Relaxed structures: amorphous SiO2/HfO2 with an oxide layer of 50% Ac and 50% Tm

Each slab has the added oxide between SiO2 below and HfO2 above. Learned potentials melted, quenched and relaxed it. DFT then relaxed only its middle, for up to 12 steps.

A slab (Ac4Hf24O108Si24Tm4), relaxed in r2SCAN:
164
Lattice="10.5 0 0 0 10.5 0 0 0 30" pbc="T T F"
O 7.487 4.775 5.485
O 4.785 4.361 5.595
O 6.222 2.207 5.758
O 9.976 4.324 5.919
O 2.153 3.563 5.955
Si 6.265 3.812 6.044
O 9.567 6.902 5.951
O 0.274 1.742 6.244
Si 8.825 5.439 6.248
O 1.538 8.068 6.171
O 9.984 9.557 6.34
O 6.051 10.086 6.317
O 8.296 1.01 6.411
Si 0.625 3.317 6.489
Si 3.409 4.463 6.478
O 2.889 5.972 6.499
O 4.306 8.141 6.574
Si 6.728 1.001 6.741
Si 10.488 8.053 6.689
Si 9.77 0.587 6.832
Si 2.859 7.511 6.939
Si 5.507 8.925 7.321
O 6.395 3.799 7.664
O 8.242 5.737 7.735
O 6.797 7.999 7.759
O 0.604 3.731 8.043
O 3.838 4.085 8.012
O 0.049 7.833 8.34
O 9.853 0.628 8.439
O 6.477 1.127 8.369
O 2.609 7.785 8.523
Si 7.15 6.618 8.552
O 4.895 9.647 8.639
Si 5.287 4.387 8.674
O 5.663 5.964 8.74
Si 1.301 8.233 9.349
Si 5.391 0.465 9.386
O 4.119 1.454 9.603
Si 0.958 3.385 9.627
O 1.31 9.847 9.566
Si 0.112 0.4 9.829
O 7.813 7.14 9.91
O 2.52 3.568 9.973
O 0.682 1.872 10.158
O 5.114 3.743 10.214
Si 3.68 2.665 10.583
O 0.208 4.383 10.627
O 6.064 0.093 10.795
O 7.386 4.823 10.843
O 1.357 7.558 10.797
O 9.686 10.346 11.028
Si 7.955 6.299 11.261
Si 6.27 3.897 11.514
O 6.82 2.406 11.665
O 9.446 6.173 11.763
O 3.609 2.372 12.108
Si 0.029 5.038 12.107
Si 6.432 0.888 12.157
O 3.658 6.914 12.218
Si 2.128 7.283 12.227
O 7.169 7.021 12.458
Si 9.298 10.266 12.614
O 1.268 5.918 12.742
O 7.775 0.31 12.828
O 5.578 4.493 12.772
O 9.173 8.729 13.114
O 1.875 8.565 13.242
O 5.342 0.851 13.301
O 10.22 4.003 13.299
O 10.185 0.8 13.465
Si 8.055 7.701 13.725
Ac 2.046 1.415 14.104
Tm 4.832 2.969 14.197
Ac 4.913 6.546 14.246
O 2.918 3.871 14.335
O 8.732 6.424 14.472
O 6.789 8.294 14.513
Tm 9.18 2.482 14.65
Si 2.443 8.528 14.842
O 7.034 2.382 14.947
Tm 1.324 5.025 14.922
O 4.021 8.934 14.973
O 2.424 6.928 15.172
Ac 6.051 10.415 15.447
O 3.938 1.39 15.621
O 0.747 2.98 15.622
O 5.457 4.469 15.56
O 1.559 9.679 15.595
O 8.953 8.539 16.127
O 9.742 1.109 16.416
O 8.806 3.813 16.404
Hf 8.864 6.661 16.44
Hf 6.799 3.599 16.661
O 0.19 5.936 16.819
O 7.033 6.121 17.058
Tm 10.345 9.674 17.131
O 6.372 1.726 17.41
Hf 10.403 2.685 17.451
Ac 3.308 0.562 17.881
O 1.315 4.195 18.41
O 1.667 9.388 18.364
O 5.768 4.148 18.489
O 5.556 10.004 18.56
O 8.683 10.103 18.619
O 9.696 7.675 18.693
O 1.177 1.743 18.782
O 8.838 2.351 18.824
Hf 0.191 5.838 18.886
Hf 7.188 0.849 18.989
O 8.691 5.204 18.979
Hf 6.52 6.02 18.965
O 4.878 7.125 19.14
O 3.661 2.132 19.712
O 1.522 6.791 19.942
Hf 1.896 3.24 20.074
O 7.19 7.536 20.121
Hf 5.384 8.731 20.129
Hf 8.774 8.785 20.111
Hf 5.126 3.364 20.238
Hf 1.723 8.686 20.18
Hf 8.513 3.656 20.253
O 6.833 2.228 20.399
O 0.01 4.313 20.642
O 3.524 9.558 20.602
O 3.455 4.477 20.7
O 6.818 4.779 20.737
O 7.058 9.991 20.7
O 0.027 9.63 20.756
O 1.737 3.362 22.354
O 5.24 3.359 22.352
O 8.735 3.361 22.351
O 1.742 8.612 22.358
O 5.235 8.61 22.351
O 8.736 8.61 22.354
O 1.737 0.64 22.55
O 8.737 0.637 22.548
O 1.738 5.89 22.548
O 5.238 5.887 22.546
O 8.738 5.889 22.548
O 5.235 0.638 22.55
Hf 3.487 4.775 22.834
Hf 6.986 4.775 22.835
Hf 10.487 4.777 22.835
Hf 3.486 10.025 22.839
Hf 6.985 10.025 22.836
Hf 10.487 10.027 22.839
Hf 1.737 2.113 23.938
Hf 5.237 2.113 23.939
Hf 8.736 2.113 23.936
Hf 1.739 7.361 23.94
Hf 5.238 7.362 23.936
Hf 8.738 7.362 23.939
O 3.488 3.408 24.31
O 6.987 3.409 24.312
O 10.484 3.409 24.309
O 3.49 8.657 24.316
O 6.984 8.659 24.311
O 10.486 8.658 24.314
O 3.485 0.966 24.365
O 6.987 0.967 24.361
O 10.486 0.968 24.363
O 3.489 6.214 24.361
O 6.988 6.216 24.36
O 10.488 6.216 24.362

A slab (Ac4Hf24O108Si24Tm4), relaxed in r2SCAN:
164
Lattice="10.5 0 0 0 10.5 0 0 0 30" pbc="T T F"
O 8.751 1.072 5.45
O 0.899 1.515 5.567
O 9.747 3.645 5.658
O 7.981 8.925 5.728
O 6.188 0.344 5.928
O 9.071 6.394 5.934
O 3.649 1.097 5.982
Si 9.928 2.061 6.038
Si 7.746 10.481 6.167
O 7.373 4.471 6.306
Si 8.949 4.845 6.439
Si 2.13 1.106 6.565
Si 8.864 7.868 6.609
O 10.311 8.581 6.688
Si 5.07 1.144 6.78
O 5.533 2.681 6.946
O 1.906 10.106 7.142
Si 6.373 3.944 7.457
O 9.815 1.931 7.667
O 2.064 2.247 7.699
O 8.029 0.079 7.773
O 5.334 5.141 7.798
Si 0.784 9.171 7.825
O 9.45 4.824 7.996
O 8.181 7.773 8.094
O 4.922 0.519 8.28
O 1.421 7.861 8.511
Si 9.256 0.728 8.606
O 7.304 3.575 8.751
O 10.433 10.126 8.837
O 3.167 4.187 8.947
Si 4.35 5.271 9.066
O 3.718 6.763 9.146
Si 2.384 2.801 9.162
Si 8.481 4.564 9.27
Si 2.245 7.177 9.738
Si 8.246 7.471 9.732
Si 4.652 0.853 9.81
O 7.793 5.909 9.764
O 3.254 1.685 9.981
O 9.16 1.434 10.074
O 1.057 2.775 10.097
O 5.292 4.919 10.296
O 5.784 1.803 10.429
O 1.522 6.017 10.535
O 9.611 7.698 10.506
O 9.277 4.004 10.551
O 7.072 8.136 10.702
O 4.478 10.043 10.707
Si 10.061 2.608 10.806
O 2.537 8.325 10.908
Si 3.804 8.96 11.705
Si 5.593 4.931 11.825
Si 5.826 2.054 12.034
O 4.936 7.902 12.148
O 6.48 3.584 12.228
Si 6.554 7.686 12.182
O 10.374 2.435 12.355
O 6.686 6.014 12.361
Ac 0.239 6.772 12.363
O 6.816 0.964 12.612
Ac 2.208 1.461 12.574
O 4.261 4.99 12.646
O 4.434 2.107 12.769
O 3.196 9.655 13.021
O 8.963 0.11 13.544
O 7.271 8.181 13.514
O 0.479 8.686 13.879
Si 7.601 0.879 14.017
O 9.214 5.417 14.136
O 2.114 3.4 14.152
Tm 7.276 4.418 14.175
O 2.372 6.481 14.313
Hf 3.399 4.856 14.387
Si 10.17 9.969 14.43
O 0.774 0.667 14.506
O 7.944 2.419 14.497
Tm 2.838 8.633 14.94
O 6.768 0.12 15.149
Ac 10.409 2.764 15.113
O 5.584 5.098 15.243
Tm 7.149 8.658 15.554
Si 9.357 5.723 15.746
O 4.824 7.824 15.659
O 9.393 9.695 15.842
O 0.331 5.116 16.142
O 8.924 7.182 16.209
O 2.624 10.384 16.204
O 8.281 4.591 16.3
O 3.436 4.851 16.5
O 1.642 7.877 16.588
Hf 5.138 6.315 16.87
Hf 1.842 6.041 17.166
O 1.696 2.258 17.312
Si 1.995 0.622 17.442
Tm 10.297 8.562 17.394
O 9.582 2.482 17.725
O 6.478 7.677 17.726
Ac 4.229 2.972 18.036
O 6.615 2.1 18.1
Hf 8 3.61 18.109
O 0.653 10.491 18.176
O 6.302 5.021 18.25
O 0.271 6.608 18.281
O 3.603 6.59 18.328
O 3.22 0.74 18.556
O 2.032 4.498 18.919
Hf 0.554 3.076 18.963
O 9.621 4.53 19.339
O 7.265 9.944 19.266
Hf 6.506 8.218 19.592
O 9.71 8.565 19.602
Hf 6.853 1.236 19.948
Hf 10.02 6.494 20.032
O 4.754 9.044 19.965
O 7.369 3.383 20.099
O 4.495 4.202 20.139
Hf 3.206 5.786 20.14
Hf 10.407 10.387 20.206
Hf 6.338 5.016 20.326
Hf 3.435 10.351 20.316
O 1.042 1.804 20.416
O 7.919 6.697 20.455
O 4.916 1.388 20.64
O 1.632 9.591 20.602
O 8.705 1.211 20.675
O 1.43 6.633 20.741
O 5.051 6.676 20.684
O 3.165 0.267 22.335
O 6.669 0.266 22.336
O 10.164 0.272 22.338
O 3.163 5.515 22.34
O 6.664 5.516 22.338
O 10.171 5.523 22.343
O 3.166 2.793 22.532
O 6.668 2.793 22.532
O 10.166 2.8 22.529
O 3.166 8.042 22.534
O 6.668 8.043 22.533
O 10.168 8.048 22.532
Hf 1.414 1.682 22.818
Hf 4.916 1.68 22.82
Hf 8.418 1.68 22.821
Hf 1.416 6.93 22.826
Hf 4.916 6.929 22.823
Hf 8.418 6.931 22.822
Hf 3.165 4.264 23.923
Hf 6.667 4.264 23.921
Hf 10.167 4.266 23.924
Hf 3.167 9.516 23.92
Hf 6.668 9.515 23.921
Hf 10.167 9.518 23.922
O 1.415 0.31 24.291
O 4.916 0.308 24.292
O 8.415 0.309 24.296
O 1.414 3.116 24.347
O 4.917 3.116 24.346
O 8.418 3.117 24.349
O 1.417 5.559 24.303
O 4.915 5.557 24.296
O 8.414 5.558 24.293
O 4.917 8.367 24.346
O 8.418 8.367 24.349
O 1.417 8.37 24.35

A slab (Ac4Hf24O108Si24Tm4), relaxed in r2SCAN:
164
Lattice="10.5 0 0 0 10.5 0 0 0 30" pbc="T T F"
O 8.5 3.417 5.104
O 6.526 1.433 5.623
Si 7.221 2.867 6.024
O 3.839 0.305 6.192
O 5.876 3.805 6.237
Si 9.366 3.855 6.494
Si 5.399 0.698 6.589
O 9.153 5.465 6.646
O 0.466 3.497 6.714
O 6.089 9.77 6.857
O 1.533 9.385 7.044
Si 2.679 0.043 7.34
O 3.312 3.668 7.337
O 8.234 2.994 7.376
O 7.688 7.738 7.434
Si 4.943 3.433 7.548
O 1.906 1.447 7.572
Si 1.785 3.06 7.639
O 5.182 1.82 7.779
Si 8.811 6.591 7.767
O 10.291 7.312 7.959
Si 6.584 8.789 8.024
Si 1.046 8.331 8.222
O 5.242 8.067 8.647
O 5.672 4.279 8.727
O 2.461 7.602 8.666
O 3.459 9.999 8.686
O 8.081 5.749 8.965
O 1.367 3.552 9.135
O 7.314 9.8 9.073
Si 3.756 8.474 9.218
O 0.505 9.265 9.436
O 9.62 1.128 9.743
Si 7.049 4.673 9.658
O 8.066 3.428 10.056
Si 10.199 10.238 10.41
Si 7.387 10.064 10.643
Si 8.594 2.054 10.655
Si 1.632 4.046 10.658
O 3.092 4.632 10.814
O 3.811 8.402 10.825
O 7.269 1.142 10.898
O 0.514 5.159 11.114
O 6.485 5.237 11.056
O 8.871 9.493 11.071
O 6.282 9.216 11.414
O 0.657 0.191 11.648
O 1.345 2.733 11.582
Tm 4.721 4.244 11.96
O 9.351 2.061 12.132
Si 4.81 8.816 12.059
Si 0.482 1.695 12.428
O 4.286 2.259 12.359
Si 0.386 5.76 12.627
O 0.383 7.355 12.688
O 4.019 10.08 12.738
Ac 7.541 7.144 12.958
O 5.198 7.646 13.031
O 9.388 5.312 13.181
Si 4.629 1.052 13.324
O 6.195 0.864 13.48
O 1.493 4.99 13.56
Ac 1.536 9.197 13.679
O 4.274 5.023 13.821
O 0.876 1.384 13.925
Tm 8.04 1.311 14.332
O 9.11 9.951 14.27
O 7.224 4.968 14.502
Si 2.823 5.342 14.475
O 9.189 3.082 14.625
Si 8.802 4.63 14.597
O 3.754 1.187 14.749
O 2.706 6.968 14.732
O 7.949 7.564 15.176
O 6.626 2.373 15.833
O 2.863 4.434 15.814
O 9.653 5.209 15.847
O 0.42 8.974 15.803
Si 9.56 9.899 15.836
O 6.676 10.2 15.939
O 3.211 9.444 15.965
Si 3.403 0.532 16.187
Ac 0.605 3.002 16.302
Ac 5.542 4.602 16.325
O 9.446 0.936 16.359
O 5.11 7.094 16.489
Hf 3.147 7.552 16.647
Si 6.32 1.07 16.681
Tm 9.919 7.164 16.692
Hf 6.871 8.196 16.691
O 1.456 6.467 17.044
O 4.711 0.925 17.129
O 2.174 1.109 17.059
O 8.769 9.125 17.078
O 7.786 6.67 17.679
O 6.891 1.175 18.204
O 3.221 7.205 18.644
O 0.067 1.715 18.713
O 7.073 4.236 18.694
O 3.081 4.359 18.693
O 6.458 9.1 18.661
Tm 8.868 0.369 18.777
O 10.369 4.361 18.751
O 10.254 6.888 18.863
O 0.163 9.576 18.857
O 3.435 9.87 18.932
Hf 1.663 5.821 19.018
Hf 1.63 0.412 19.118
Hf 8.634 5.544 19.141
Hf 5.23 0.215 19.171
O 5.047 2.036 19.969
O 1.931 1.975 20.337
O 8.546 1.981 20.28
Hf 10.412 3.033 20.317
Hf 6.846 3.169 20.353
Hf 3.445 3.42 20.381
Hf 3.38 8.261 20.397
Hf 10.325 8.301 20.399
O 8.412 7.044 20.499
Hf 6.78 8.195 20.497
O 1.633 7.178 20.591
O 5.101 7.242 20.583
O 8.643 9.624 20.707
O 1.587 4.488 20.834
O 5.186 4.37 20.921
O 8.66 4.414 20.863
O 1.647 9.728 20.867
O 5.236 9.797 20.906
O 3.391 3.301 22.518
O 6.887 3.304 22.52
O 10.393 3.308 22.516
O 3.392 8.552 22.509
O 6.892 8.556 22.513
O 10.392 8.558 22.517
O 3.393 0.579 22.711
O 6.894 0.584 22.706
O 10.393 0.584 22.703
O 3.391 5.827 22.705
O 6.893 5.831 22.708
O 10.39 5.835 22.714
Hf 1.639 4.716 23
Hf 5.142 4.712 22.999
Hf 8.643 4.718 23.001
Hf 1.642 9.966 22.995
Hf 5.144 9.966 22.995
Hf 8.643 9.967 22.996
Hf 3.393 2.05 24.102
Hf 6.893 2.049 24.101
Hf 10.394 2.051 24.098
Hf 3.393 7.3 24.093
Hf 6.893 7.303 24.096
Hf 10.393 7.305 24.102
O 1.641 0.901 24.524
O 5.145 0.903 24.523
O 8.643 0.901 24.524
O 1.638 3.343 24.474
O 5.138 3.345 24.478
O 8.644 3.343 24.471
O 1.644 6.154 24.525
O 5.142 6.153 24.519
O 8.64 6.155 24.53
O 1.644 8.595 24.468
O 5.141 8.594 24.467
O 8.642 8.597 24.469

A slab (Ac4Hf24O108Si24Tm4), relaxed in r2SCAN:
164
Lattice="10.5 0 0 0 10.5 0 0 0 29" pbc="T T F"
O 8.848 3.365 5.045
O 1.021 2.878 5.065
O 9.662 0.844 5.196
O 3.728 3.622 5.231
O 8.934 8.699 5.193
O 1.872 5.429 5.252
O 8.555 5.945 5.275
O 5.6 1.878 5.533
O 6.349 4.383 5.527
Si 10.038 2.383 5.585
Si 2.183 3.877 5.661
Si 7.954 4.515 5.791
O 3.03 7.819 5.879
Si 8.817 10.15 5.927
Si 5.149 3.364 5.979
Si 9.135 7.288 5.994
O 4.617 9.996 6.048
O 7.244 10.468 6.044
Si 1.817 6.752 6.207
O 0.26 7.228 6.172
Si 5.798 0.552 6.424
Si 4.233 8.568 6.714
O 5.679 7.827 6.909
O 10.024 2.492 7.213
O 2.139 3.711 7.282
O 8.171 4.303 7.407
O 8.223 7.359 7.353
O 9.385 9.998 7.429
O 4.959 3.397 7.607
O 2.187 6.271 7.719
O 5.723 0.973 8.006
Si 6.803 7.678 8.078
Si 9.48 3.697 8.155
O 3.749 8.803 8.228
O 1.15 9.013 8.226
O 3.104 0.868 8.273
O 0.044 4.913 8.258
Si 1.66 4.864 8.314
Si 4.482 1.936 8.502
Si 10.202 9.527 8.71
Si 2.619 9.844 8.758
O 6.862 9.067 8.872
O 6.588 6.53 9.233
O 10.463 0.447 9.544
O 9.242 2.932 9.58
O 2.292 4.768 9.778
O 9.319 8.693 9.791
O 4.431 2.283 10.043
Si 7.78 9.193 10.18
Si 10.19 1.816 10.35
O 2.616 9.751 10.373
O 1.141 2.55 10.525
O 8.793 5.919 10.652
Si 7.261 6.479 10.698
O 7.67 0.134 10.756
Si 1.739 3.969 11.048
O 7.394 8.019 11.282
O 0.467 4.759 11.703
O 6.461 5.576 11.777
O 9.661 1.575 11.873
Si 9.54 5.397 11.997
Si 2.469 9.88 11.978
Tm 4.244 2.239 12.096
O 6.372 2.919 12.185
O 2.769 3.748 12.227
O 2.566 0.901 12.483
Tm 7.601 1.121 12.499
O 1.139 9.172 12.519
O 8.596 4.214 12.61
Si 6.962 4.309 12.676
O 3.72 9.071 12.725
O 5.521 0.566 12.952
Tm 9.772 8.65 12.988
O 9.641 6.543 13.134
Ac 0.661 2.427 13.741
Si 4.808 9.848 13.675
O 8.163 9.904 13.679
O 6.545 4.455 14.208
O 5.716 8.629 14.266
O 1.391 4.54 14.661
O 3.383 2.455 14.835
O 4.014 10.288 15.04
Hf 7.543 8.57 15.119
O 9.717 8.485 15.231
O 9.25 3.235 15.311
O 0.769 0.762 15.531
O 4.64 5.555 15.485
O 7.253 6.586 15.54
Ac 3.427 7.828 15.517
Si 6.255 5.265 15.575
Hf 2.98 4.196 15.764
Ac 9.984 5.551 15.777
Hf 2.743 0.922 16.139
O 2.011 6.099 16.591
O 1.997 9.416 16.607
O 6.662 4.342 16.834
O 7.219 9.43 16.77
Hf 0.062 9.768 16.791
O 1.917 2.807 16.85
Tm 8.22 2.721 17.048
O 9.274 0.823 17.679
O 4.105 7.635 17.844
O 9.339 4.311 17.881
O 3.819 4.37 17.881
O 9.525 8.084 17.886
O 3.612 1.162 18.007
Hf 2.787 6.144 18.466
Hf 7.67 8.763 18.582
Hf 2.564 2.909 18.741
O 6.365 2.153 18.756
O 0.616 9.926 18.87
O 6.643 7.189 19.085
O 1.544 4.69 19.179
Ac 5.946 4.488 19.361
O 1.71 7.431 19.432
O 6.163 9.786 19.358
Hf 9.963 0.916 19.591
Hf 4.995 0.956 19.552
O 0.855 2.322 19.555
Hf 10.159 4.307 19.677
Hf 10.471 8.044 19.713
Hf 4.852 8.12 19.665
O 4.089 6.22 20.125
O 9.435 6.204 20.12
O 8.896 9.592 20.14
O 3.974 2.681 20.189
O 8.911 2.717 20.158
O 3.806 9.747 20.215
O 5.076 0.953 21.828
O 10.324 0.95 21.809
O 10.324 4.445 21.813
O 5.074 4.452 21.828
O 5.077 7.947 21.827
O 10.324 7.951 21.811
O 2.548 0.949 22.016
O 7.795 0.946 22.012
O 2.55 4.446 22.018
O 7.795 4.448 22.006
O 7.796 7.946 22.003
O 2.551 7.95 22.017
Hf 3.666 2.697 22.314
Hf 8.913 2.698 22.291
Hf 3.667 6.199 22.311
Hf 8.915 6.197 22.291
Hf 3.665 9.7 22.31
Hf 8.913 9.697 22.29
Hf 1.072 0.947 23.399
Hf 6.331 0.945 23.41
Hf 1.076 4.444 23.401
Hf 6.332 4.447 23.407
Hf 1.076 7.948 23.398
Hf 6.333 7.944 23.406
O 2.224 2.694 23.835
O 5.037 2.701 23.787
O 7.48 2.698 23.824
O 10.281 2.696 23.766
O 2.222 6.197 23.828
O 5.036 6.198 23.787
O 7.48 6.197 23.822
O 10.283 6.198 23.765
O 2.221 9.697 23.831
O 5.036 9.7 23.782
O 7.479 9.691 23.824
O 10.28 9.703 23.764

A slab (Ac4Hf24O108Si24Tm4), relaxed in r2SCAN:
164
Lattice="10.5 0 0 0 10.5 0 0 0 30" pbc="T T F"
O 0.058 4.29 5.489
O 0.013 8.662 5.481
O 9.067 2.102 5.597
O 8.322 10.027 5.56
O 1.52 6.485 5.731
O 8.272 7.332 5.754
O 2.578 8.879 5.82
O 6.614 1.457 5.878
O 2.605 4.09 5.854
O 8.034 4.657 5.951
Si 9.034 8.709 6.13
Si 8.101 0.973 6.233
Si 9.26 3.594 6.158
Si 1.323 4.971 6.228
Si 1.286 8.006 6.209
O 4.821 10.1 6.244
O 4.25 2.17 6.338
O 4.728 7.453 6.375
Si 5.319 1.043 6.734
O 4.949 4.838 6.676
Si 3.943 8.838 6.671
Si 3.852 3.66 6.766
Si 8.076 6.075 6.758
Si 5.199 6.271 7.381
O 6.773 6.34 7.642
O 9.481 3.463 7.775
O 9.29 6.03 7.839
O 1.049 8.034 7.822
O 9.126 8.83 7.755
O 8.233 0.871 7.856
O 1.112 4.947 7.856
O 3.565 8.89 8.25
O 5.707 0.946 8.324
O 3.523 3.583 8.326
Si 10.117 4.784 8.479
O 4.507 6.543 8.828
Si 10.39 8.672 8.757
O 0.376 10.178 8.912
Si 7.152 0.854 9.075
O 1.491 1.993 9.103
Si 3.808 7.875 9.486
Si 2.725 2.947 9.565
O 7.154 2.3 9.899
Si 0.827 0.763 9.99
O 10.126 4.698 10.069
O 10.298 7.837 10.134
O 2.43 7.51 10.207
O 7.736 10.295 10.167
O 3.844 2.103 10.304
O 2.132 4.056 10.618
O 4.874 8.362 10.614
O 9.974 1.136 10.804
O 1.874 0.112 10.996
Si 1.093 7.542 11.09
Si 0.739 4.568 11.263
O 5.303 0.303 11.417
Si 8.701 0.316 11.465
Si 7.152 2.714 11.485
Ac 6.728 6.41 11.527
Si 4.49 1.673 11.701
O 7.802 4.16 11.791
O 0.895 6.104 11.815
O 5.61 2.798 12.045
Si 5.16 9.295 11.975
O 7.918 1.513 12.258
O 1.178 8.458 12.387
O 9.01 9.61 12.433
O 0.277 3.787 12.572
O 6.457 8.659 12.649
O 3.313 1.493 12.79
O 4.98 6.027 12.843
O 3.961 9.294 13.036
Hf 2.127 10.224 12.957
O 8.139 6.47 13.475
Tm 8.981 4.457 13.681
O 0.937 0.827 14.085
Tm 8.172 8.544 14.109
Tm 1.201 7.273 14.226
Ac 2.131 3.033 14.327
O 2.759 5.776 14.313
Si 4.386 5.76 14.316
O 7.342 3.198 14.551
O 4.688 4.118 14.599
O 5.085 1.563 14.848
O 2.14 9.091 14.834
Si 5.755 2.979 15.049
O 10.381 5.781 15.021
O 10.084 8.589 15.013
O 9.987 3.18 15.372
O 5.07 6.642 15.482
Ac 4.542 9.797 15.782
Hf 0.488 10.192 15.793
O 9.118 0.648 16.226
O 7.084 8.713 16.209
Hf 8.308 2.522 16.35
O 2.295 0.629 16.492
O 1.887 3.803 16.538
O 6.191 3.28 16.64
Hf 0.056 4.694 16.612
Ac 6.896 6.376 17.064
O 8.643 4.438 17.16
O 5.777 0.725 17.368
O 0.781 9.278 17.704
Tm 7.544 10.18 17.875
O 4.234 4.186 18.184
O 7.921 1.939 18.304
O 3.83 9.281 18.346
Hf 2.306 0.129 18.426
Hf 5.513 2.441 18.401
Hf 2.306 3.383 18.463
O 0.706 4.798 18.572
O 0.873 1.893 18.667
O 9.137 7.113 18.747
O 3.595 1.73 18.827
O 5.643 6.778 19.079
O 9.241 10.279 19.195
Hf 10.382 8.678 19.465
Hf 9.536 1.807 19.643
O 6.407 9.85 19.747
Hf 4.494 5.274 19.928
Hf 9.852 5.565 19.92
Hf 4.875 8.574 19.912
O 6.054 3.543 20.051
O 9.039 3.663 20.204
O 1.45 9.944 20.161
O 2.768 4.053 20.349
O 0.671 7.041 20.436
O 3.527 6.843 20.67
O 8.608 1.173 21.322
O 0.691 1.676 21.404
O 3.873 9.496 21.441
O 0.498 4.851 21.631
O 8.742 5.931 21.657
O 8.914 8.762 21.712
O 5.325 5.146 21.773
O 6.23 8.52 21.854
Hf 1.833 3.314 22.018
Hf 6.817 3.627 22.039
Hf 7.259 10.366 22.121
Hf 2.119 10.469 22.054
O 6.122 1.705 22.194
Hf 1.725 6.576 22.276
O 1.267 8.545 22.39
O 3.146 1.865 22.545
Hf 7.396 7.049 22.801
Hf 9.816 1.55 22.964
O 2.761 4.771 23.024
O 8.45 3.046 23.086
Hf 9.605 4.858 23.181
Hf 4.604 8.685 23.257
Hf 9.989 8.829 23.423
O 7.327 5.121 23.488
O 3.308 7.099 23.483
O 8.639 0.007 23.63
O 0.637 0.101 23.575
Hf 4.732 1.456 23.627
O 0.413 3.239 23.607
Hf 4.615 5.358 23.588
O 0.188 6.518 23.667
O 5.923 10.266 23.747
O 3.41 10.248 23.787
O 5.693 7.071 24.02
O 5.062 3.406 24.102
O 8.456 7.807 24.194

A slab (Ac4Hf24O108Si24Tm4), relaxed in r2SCAN:
164
Lattice="10.5 0 0 0 10.5 0 0 0 30" pbc="T T F"
O 4.976 3.59 5.493
O 7.311 4.863 5.544
O 5.118 6.359 5.553
O 6.064 8.851 5.605
O 5.819 0.955 5.694
O 8.28 0.032 5.825
O 8.697 2.614 5.799
O 0.345 1.408 5.871
O 3.318 1.573 5.971
Si 5.746 4.946 6.009
Si 4.845 2.131 6.245
O 3.46 8.271 6.208
Si 6.719 10.214 6.23
O 9.864 5.05 6.302
Si 5.002 7.804 6.282
Si 9.296 1.217 6.375
Si 8.514 4.124 6.356
Si 1.825 1.175 6.549
O 1.703 10.051 6.554
O 1.164 7.209 6.76
Si 2.095 8.552 7.035
Si 0.31 5.913 7.334
O 5.679 4.941 7.642
O 1.847 2.175 7.837
O 5.481 2.404 7.755
O 7.958 3.794 7.853
O 5.318 7.782 7.882
O 6.62 9.999 7.867
O 9.252 0.925 8.004
O 1.253 4.799 8.066
Si 6.4 3.652 8.326
O 9.771 6.56 8.359
O 2.117 8.838 8.633
Si 1.799 3.466 8.815
Si 5.643 9.071 8.816
O 8.858 8.914 9.033
O 4.357 10.012 9.134
Si 8.873 0.063 9.342
O 3.285 3.82 9.402
Si 9.584 7.595 9.591
Si 2.938 9.564 9.818
O 6.008 3.821 9.869
O 0.996 2.8 10.088
O 7.601 0.416 10.209
O 5.957 8.259 10.206
O 10.126 0.476 10.379
Si 4.512 4.28 10.367
O 4.437 5.921 10.364
O 2.206 0.333 10.51
O 0.353 8.127 10.524
Si 0.93 1.342 10.837
O 8.908 6.871 10.932
Si 4.731 7.414 10.906
O 3.343 8.362 10.897
O 4.438 3.564 11.82
Si 10.067 7.675 11.918
O 0.73 1.598 12.433
Ac 8.27 0.592 12.534
O 7.035 2.792 12.538
O 5.052 7.345 12.451
O 9.08 8.67 12.716
Si 5.473 2.943 12.927
O 0.683 7.055 12.9
Tm 7.148 7.472 13.049
Tm 2.849 7.503 13.316
O 4.968 1.47 13.435
O 10.439 3.994 13.457
O 8.192 5.741 13.631
O 6.478 9.624 13.593
Si 0.387 2.506 13.833
O 3.539 5.709 13.911
O 5.628 4.133 14.112
Si 5.762 0.372 14.445
O 9.495 1.83 14.398
Tm 7.939 3.663 14.403
Tm 10.146 5.832 14.532
Si 4.892 5.493 14.744
O 6 6.757 14.818
O 7.059 1.212 14.943
O 1.562 2.369 14.937
O 2.89 8.316 15.162
O 4.772 10.294 15.549
O 9.031 7.463 15.942
O 9.268 4.455 15.971
O 1.077 6.403 16.023
O 4.472 5.315 16.274
O 4.29 2.518 16.452
O 6.957 3.452 16.5
Hf 6.91 7.698 16.497
Hf 3.546 9.236 16.73
Hf 2.349 2.391 16.757
O 2.251 0.317 17.017
Ac 8.59 0.998 16.975
Hf 2.793 5.845 17.14
Si 5.693 2.674 17.253
Hf 0.071 7.584 17.276
O 7.671 9.305 17.347
O 1.941 4.161 17.439
O 5.175 8.238 17.39
Hf 8.318 4.658 17.655
O 6.874 6.146 17.686
O 6.23 1.257 17.825
O 2.153 7.713 17.849
O 0.508 1.844 18.329
O 9.888 6.07 18.35
O 0.147 9.385 18.456
O 8.676 2.97 18.585
O 5.442 3.596 18.59
O 3.791 5.87 18.947
Hf 1.829 0.368 19.016
O 3.438 9.653 19.146
O 3.026 1.984 19.196
Ac 6.207 9.635 19.363
Hf 5.753 5.692 19.492
O 8.598 0.562 19.767
O 7.761 5.156 19.797
Hf 9.893 2.353 19.99
O 8.341 7.967 20.057
Hf 4.624 2.542 20.209
Hf 9.627 9.424 20.233
Hf 9.364 6.114 20.337
Ac 2.948 7.579 20.362
O 5.486 7.423 20.535
O 0.566 0.62 20.706
O 10.435 4.236 20.67
O 5.559 0.956 20.765
O 0.38 7.678 20.76
O 5.357 4.301 20.875
O 4.23 2.485 22.401
O 9.481 2.481 22.4
O 4.232 5.978 22.395
O 9.48 5.983 22.395
O 4.23 9.495 22.393
O 9.478 9.493 22.392
O 1.505 2.483 22.599
O 6.756 2.48 22.589
O 1.502 5.98 22.593
O 6.754 5.976 22.596
O 1.503 9.485 22.589
O 6.752 9.48 22.593
Hf 0.387 0.733 22.884
Hf 5.637 0.731 22.881
Hf 0.389 4.23 22.887
Hf 5.637 4.227 22.886
Hf 0.39 7.733 22.879
Hf 5.643 7.729 22.883
Hf 2.973 2.482 23.986
Hf 8.22 2.478 23.982
Hf 2.975 5.98 23.978
Hf 8.225 5.977 23.981
Hf 2.974 9.485 23.977
Hf 8.225 9.482 23.978
O 4.267 7.734 24.348
O 9.517 7.734 24.349
O 1.821 0.73 24.41
O 4.263 0.733 24.355
O 7.07 0.731 24.407
O 9.512 0.73 24.356
O 1.824 4.234 24.413
O 4.265 4.232 24.359
O 7.073 4.226 24.411
O 9.512 4.232 24.355
O 1.828 7.733 24.401
O 7.078 7.728 24.407
